Relaxed structures: Co4ZnSi3

Biaxial strain was applied to Co4ZnSi3 in the (0001) plane. Positive strain is tensile. Indices refer to the conventional cell of the ordered crystal (R3). The atoms and the rest of the lattice relaxed, so that the only stress is the imposed one.

Co4ZnSi3 (R3), -0.8% biaxial strain in the (0001) plane, spin-polarized, relaxed in r2SCAN (VASP):
{"group": "R3", "cell": {"a": 6.179, "c": 7.888}, "sites": [["Co", "3a", 0, 0, 0.9973], ["Co", "9b", 0.0137, 0.2566, 0.4631], ["Si", "9b", 0.1011, 0.7102, 0.9014], ["Zn", "3a", 0, 0, 0.6944]]}

Co4ZnSi3 (R3), -0.8% biaxial strain in the (0001) plane, spin-polarized, relaxed in PBEsol (VASP):
{"group": "R3", "cell": {"a": 6.159, "c": 7.881}, "sites": [["Co", "3a", 0, 0, 0.9989], ["Co", "9b", 0.0148, 0.256, 0.4626], ["Si", "9b", 0.1012, 0.7106, 0.9013], ["Zn", "3a", 0, 0, 0.6945]]}

Co4ZnSi3 (R3), -1.6% biaxial strain in the (0001) plane, spin-polarized, relaxed in r2SCAN (VASP):
{"group": "R3", "cell": {"a": 6.13, "c": 7.935}, "sites": [["Co", "3a", 0, 0, 0.9968], ["Co", "9b", 0.0143, 0.2563, 0.463], ["Si", "9b", 0.1018, 0.7102, 0.9017], ["Zn", "3a", 0, 0, 0.6945]]}

Co4ZnSi3 (R3), -1.6% biaxial strain in the (0001) plane, spin-polarized, relaxed in PBEsol (VASP):
{"group": "R3", "cell": {"a": 6.11, "c": 7.938}, "sites": [["Co", "3a", 0, 0, 0.9986], ["Co", "9b", 0.0154, 0.2551, 0.4625], ["Si", "9b", 0.102, 0.7107, 0.9015], ["Zn", "3a", 0, 0, 0.6947]]}

Co4ZnSi3 (R3), -2.4% biaxial strain in the (0001) plane, spin-polarized, relaxed in r2SCAN (VASP):
{"group": "R3", "cell": {"a": 6.08, "c": 7.986}, "sites": [["Co", "3a", 0, 0, 0.9964], ["Co", "9b", 0.0149, 0.256, 0.4629], ["Si", "9b", 0.1024, 0.7103, 0.9019], ["Zn", "3a", 0, 0, 0.6945]]}

Co4ZnSi3 (R3), -2.4% biaxial strain in the (0001) plane, spin-polarized, relaxed in PBEsol (VASP):
{"group": "R3", "cell": {"a": 6.06, "c": 8.0}, "sites": [["Co", "3a", 0, 0, 0.9983], ["Co", "9b", 0.016, 0.254, 0.4622], ["Si", "9b", 0.1028, 0.7108, 0.9018], ["Zn", "3a", 0, 0, 0.6948]]}

Co4ZnSi3 (R3), -2.4% biaxial strain in the (0001) plane, other dimensions held, spin-polarized, relaxed in r2SCAN (VASP):
{"group": "R3", "cell": {"a": 6.08, "c": 7.844}, "sites": [["Co", "3a", 0, 0, 0.9975], ["Co", "9b", 0.0158, 0.2571, 0.4628], ["Si", "9b", 0.1015, 0.7096, 0.9016], ["Zn", "3a", 0, 0, 0.6946]]}

Co4ZnSi3 (R3), -2.4% biaxial strain in the (0001) plane, other dimensions held, spin-polarized, relaxed in PBEsol (VASP):
{"group": "R3", "cell": {"a": 6.06, "c": 7.828}, "sites": [["Co", "3a", 0, 0, 0.9994], ["Co", "9b", 0.017, 0.2562, 0.4622], ["Si", "9b", 0.1017, 0.71, 0.9015], ["Zn", "3a", 0, 0, 0.6948]]}
